Relaxed structures from a DFT study of these cases:
- HfCl4 adsorbed on a full inhibitor layer of butyltrihydroxysilane (bound by Si(nBu)(OH)3 → SiC4H11O3* + ½ H2; 5.4 per nm²) on bare W(110)
- the reaction [C4H11O3Si]H* + HfCl4 → [C4H11O3Si]HfCl3* + HCl at a full inhibitor layer of butyltrihydroxysilane (bound by Si(nBu)(OH)3 → SiC4H11O3* + ½ H2; 5.4 per nm²) on bare W(110)
- the reaction HfCl4 → HfCl3* + Cl* at a full inhibitor layer of butyltrihydroxysilane (bound by Si(nBu)(OH)3 → SiC4H11O3* + ½ H2; 5.4 per nm²) on bare W(110)
- HfCl4 adsorbed on a full inhibitor layer of butyltrihydroxysilane (bound by Si(nBu)(OH)3 → SiC4H11O3* + ½ H2; 5.4 per nm²), less one molecule per cell, on bare W(110)
- the reaction [C4H10O3Si]H* + HfCl4 → [C4H10O3Si]HfCl3* + HCl at a full inhibitor layer of butyltrihydroxysilane (bound by Si(nBu)(OH)3 → SiC4H11O3* + ½ H2; 5.4 per nm²), less one molecule per cell, on bare W(110)
- the reaction HfCl4 → HfCl3* + Cl* at a full inhibitor layer of butyltrihydroxysilane (bound by Si(nBu)(OH)3 → SiC4H11O3* + ½ H2; 5.4 per nm²), less one molecule per cell, on bare W(110)

They can include metastable forms and reference structures, such as a clean host or a free molecule. Learned potentials proposed many of the starting structures, and made any amorphous part.

A slab (C28Cl3H76HfO21Si7W84), relaxed in r2SCAN+rVV10 with the first 42 atoms held:
220
Lattice="12.9382 0 0 -5.9863 11.47 0 0 0 32.5" pbc="T T F"
W 3.862 0.273 6
W 11.586 0.819 6
W 6.373 1.365 6
W 1.159 1.912 6
W 8.883 2.458 6
W 3.669 3.004 6
W -1.545 3.55 6
W 6.179 4.096 6
W 0.965 4.643 6
W 8.69 5.189 6
W 3.476 5.735 6
W -1.738 6.281 6
W 5.986 6.827 6
W 0.772 7.374 6
W 8.497 7.92 6
W 3.283 8.466 6
W -1.931 9.012 6
W 5.793 9.558 6
W 0.579 10.104 6
W -4.635 10.651 6
W 3.09 11.197 6
W 0 0 8.235
W 7.724 0.546 8.235
W 2.51 1.092 8.235
W 10.235 1.639 8.235
W 5.021 2.185 8.235
W -0.193 2.731 8.235
W 7.531 3.277 8.235
W 2.317 3.823 8.235
W 10.042 4.37 8.235
W 4.828 4.916 8.235
W -0.386 5.462 8.235
W 7.338 6.008 8.235
W 2.124 6.554 8.235
W -3.09 7.101 8.235
W 4.635 7.647 8.235
W -0.579 8.193 8.235
W 7.145 8.739 8.235
W 1.931 9.285 8.235
W -3.283 9.832 8.235
W 4.441 10.378 8.235
W -0.772 10.924 8.235
W 3.848 0.259 10.473
W 11.587 0.806 10.451
W 6.385 1.367 10.464
W 1.17 1.924 10.459
W 8.897 2.464 10.465
W 3.678 3.004 10.458
W -1.532 3.551 10.471
W 6.191 4.1 10.465
W 0.978 4.66 10.463
W 8.697 5.184 10.471
W 3.48 5.739 10.464
W -1.741 6.279 10.48
W 5.985 6.828 10.462
W 0.758 7.379 10.475
W 8.497 7.921 10.491
W 3.269 8.474 10.456
W -1.946 8.999 10.487
W 5.779 9.548 10.457
W 0.566 10.103 10.471
W -4.637 10.643 10.474
W 3.087 11.2 10.485
W -0.008 0.017 12.591
W 7.748 0.562 12.626
W 2.518 1.087 12.644
W 5.053 2.154 12.602
W -0.154 2.713 12.564
W 4.845 4.893 12.628
W 2.143 6.57 12.639
W 7.102 8.781 12.647
W -0.786 10.902 12.635
W 10.289 1.669 12.706
W 7.547 3.306 12.695
W 2.348 3.802 12.672
W 10.085 4.367 12.657
W -0.318 5.429 12.685
W 7.281 6.017 12.668
W -3.128 7.092 12.702
W 4.614 7.657 12.676
W -0.639 8.16 12.662
W 1.866 9.28 12.702
W 4.41 10.404 12.655
W -3.328 9.84 12.766
O 4.639 7.553 14.738
O 10.301 1.74 14.823
O 7.414 3.261 14.797
O 7.087 6.167 14.789
O 2.296 6.547 14.839
O 1.734 9.327 14.795
H 12.581 0.077 14.911
O 5.161 2.043 14.894
O 2.465 3.852 14.883
O 10.226 4.313 14.892
O 4.898 4.634 14.917
O 0.125 5.097 14.929
H 8.349 6.602 14.905
O 6.985 8.745 14.919
O -3.416 9.925 14.893
O 4.076 10.5 14.89
O -0.571 10.909 14.907
O 7.905 0.713 14.971
O 2.729 1.183 15.007
H 7.716 1.713 14.991
H 3.935 4.297 14.998
O -3.534 6.825 14.963
H 3.227 6.905 15.017
H -1.715 8.826 15.026
H 3.388 9.8 15.036
H 5.697 0.352 15.111
H 4.237 1.788 15.137
H 2.319 2.075 15.144
H 10.204 3.33 15.11
O -0.812 8.425 15.065
H 7.934 8.827 15.147
Si 5.949 3.437 15.426
Si 6.115 7.359 15.36
Si 9.501 0.504 15.453
Si 1.682 5.146 15.473
Si 0.321 9.617 15.484
H -0.537 5.48 15.576
Si -3.944 11.246 15.642
C 0.231 0.157 15.847
H 0.35 2.33 15.765
Si 9.991 5.605 15.888
H -1.268 7.086 16.026
C -0.016 1.55 16.449
O -1.518 6.22 16.428
H 11.846 1.72 16.488
H 6.738 10.855 16.486
H 3.837 2.954 17.236
H 8.712 4.065 17.247
C 5.925 7.184 17.198
O -3.399 11.147 17.218
C 9.702 0.29 17.288
H 6.708 0.394 17.265
C 5.978 3.327 17.275
C 1.897 5.25 17.318
H 8.043 5.665 17.275
H 3.822 7.715 17.252
C 0.463 9.729 17.34
C 8.987 5.118 17.353
H 2.921 5.637 17.405
H 5.805 6.11 17.393
H 4.749 11.399 17.386
H 6.424 2.351 17.503
H 1.473 9.388 17.599
H 3.107 10.893 17.578
H 6.642 4.066 17.722
H 1.96 4.225 17.695
H 6.846 7.473 17.719
H 4.89 9.013 17.708
H 1.627 1.97 17.822
C 4.741 7.934 17.811
H -0.222 9.012 17.802
C 0.549 1.779 17.85
H 9.994 2.335 17.926
C 4.584 3.435 17.884
H 4.314 4.491 17.909
C 0.235 11.133 17.92
H -0.835 11.374 17.883
H -0.146 3.819 18.007
H 1.116 7.138 18.027
H -0.048 5.85 18.089
C 9.491 1.429 18.282
C 1.006 6.072 18.253
H 0.392 0.859 18.439
H 8.432 1.694 18.351
C -0.166 2.897 18.586
H -1.208 2.638 18.744
C 9.619 5.388 18.722
H -2.828 6.361 18.72
H 10.417 4.661 18.915
Hf -3.809 10.612 18.992
H 4.585 1.779 19.246
C 4.433 2.863 19.285
H 4.214 6.53 19.339
C 4.537 7.575 19.28
Cl -2.499 8.741 19.348
Cl 6.97 9.813 19.252
H 1.851 11.055 19.295
C 0.797 11.332 19.327
H 2.578 8.498 19.469
H 11.095 0.846 19.589
H 6.755 0.929 19.573
H 3.398 3.011 19.609
H 0.28 3.089 19.562
H 7.78 6.043 19.606
C 10.022 1.057 19.667
C 1.331 5.822 19.726
C 8.592 5.345 19.847
H 5.5 7.614 19.799
H 8.136 4.352 19.869
H 1.421 4.744 19.888
H 9.57 0.111 19.976
H 2.31 6.237 19.97
C 3.544 8.486 19.984
H 3.923 9.51 20.002
H 6.416 3.23 20.079
H 0.121 9.484 20.24
C 5.376 3.464 20.313
H 5.286 4.554 20.347
C 0.136 10.553 20.449
H 10.23 3.059 20.469
H -0.703 5.946 20.458
H 0.174 7.468 20.534
H -0.893 10.875 20.617
C 9.772 2.105 20.736
C 0.275 6.389 20.662
Cl 2.473 0.617 20.776
H 8.702 2.28 20.873
H 3.362 8.179 21.016
C 9.164 5.684 21.216
H -3.374 6.7 21.232
H 5.166 3.075 21.311
H 0.68 10.7 21.384
H 9.977 5.007 21.489
H 10.185 1.797 21.699
H 0.519 6.201 21.709
H 8.401 5.612 21.993
